Relaxed surfaces of MnAl3 (I4/mmm)

Miller indices refer to the conventional cell with roughly a = 3.8 Å, c = 8.2 Å. A slab's termination, or an adsorbate's site, needn't be the most stable one. Unless it was free, the lattice is the bulk crystal's, which may come from another functional.

A (112) slab (30 Al and 10 Mn atoms), relaxed in r2SCAN:
40
Lattice="5.412 0 0 0 9.5373 0 0 0 23.1926" pbc="T T F"
Al 0 3.14 6.933
Al 0 7.909 6.933
Al 1.376 0.813 7.015
Al 4.036 0.813 7.015
Al 1.376 5.582 7.015
Al 4.036 5.582 7.015
Mn 2.706 3.145 7.242
Mn 2.706 7.914 7.242
Al 1.331 4.048 9.323
Al 4.081 4.048 9.323
Al 1.331 8.816 9.323
Al 4.081 8.816 9.323
Al 2.706 1.613 9.353
Mn 0 1.672 9.418
Mn 0 6.44 9.418
Al 2.706 6.381 9.353
Al 0 0.162 11.596
Mn 2.706 0.162 11.596
Al 1.359 2.546 11.596
Al 4.053 2.546 11.596
Al 0 4.931 11.596
Mn 2.706 4.931 11.596
Al 1.359 7.315 11.596
Al 4.053 7.315 11.596
Mn 0 3.421 13.775
Al 2.706 3.48 13.839
Mn 0 8.19 13.775
Al 2.706 8.249 13.839
Al 1.331 1.045 13.869
Al 4.081 1.045 13.869
Al 1.331 5.814 13.869
Al 4.081 5.814 13.869
Mn 2.706 1.948 15.95
Mn 2.706 6.716 15.95
Al 1.376 4.28 16.177
Al 4.036 4.28 16.177
Al 1.376 9.048 16.177
Al 4.036 9.048 16.177
Al 0 1.953 16.26
Al 0 6.721 16.26

A (213) slab (48 Al and 16 Mn atoms), relaxed in r2SCAN:
64
Lattice="8.5572 0 0 -1.7114 9.3825 0 0 0 25.7396" pbc="T T F"
Al 7.875 1.567 7.174
Al 0.077 4.073 7.437
Al -0.883 8.715 7.497
Mn 1.77 1.976 8.008
Mn 0.879 6.671 7.958
Al 2.597 4.507 8.128
Al 1.72 9.197 8.112
Al 4.34 2.454 8.382
Al 3.483 7.132 8.379
Al 6.062 0.272 8.745
Al 5.166 4.968 8.804
Mn 6.845 2.857 9.317
Mn 5.987 7.571 9.356
Al -0.904 5.459 9.492
Al 0.004 0.737 9.666
Al 0.837 3.38 10.008
Al -0.015 8.046 10.015
Al 2.596 1.211 10.363
Al 1.729 5.896 10.354
Mn 3.399 3.778 10.783
Mn 2.543 8.457 10.76
Al 5.136 1.662 10.986
Al 4.27 6.346 11.017
Al 5.98 4.255 11.388
Al 5.111 8.947 11.41
Al 7.699 2.122 11.804
Al 6.851 6.799 11.792
Mn -0.011 4.69 12.172
Mn -0.859 9.377 12.177
Al 1.699 2.576 12.535
Al 0.844 7.265 12.525
Al 3.428 0.46 12.863
Al 2.562 5.151 12.877
Al 4.291 3.034 13.204
Al 3.435 7.729 13.214
Mn 6.002 0.921 13.567
Mn 5.138 5.616 13.562
Al 6.849 3.489 13.935
Al 5.985 8.194 13.948
Al -0.832 6.047 14.329
Al 0.01 1.356 14.352
Al 0.009 8.647 14.723
Al 0.854 3.949 14.753
Mn 2.591 1.833 14.956
Mn 1.736 6.537 14.98
Al 3.395 4.399 15.376
Al 2.55 9.097 15.385
Al 5.153 2.23 15.731
Al 4.294 6.947 15.725
Al 5.986 4.873 16.074
Al 6.894 0.152 16.247
Mn 7.702 2.754 16.423
Mn 6.85 7.423 16.384
Al 0.824 0.643 16.936
Al -0.071 5.338 16.994
Al 1.65 3.157 17.358
Al 0.796 7.861 17.361
Al 3.393 1.104 17.611
Al 2.559 5.796 17.627
Mn 4.221 3.634 17.731
Mn 3.399 8.322 17.782
Al 5.162 6.278 18.243
Al 5.914 1.538 18.302
Al 6.673 4.043 18.565
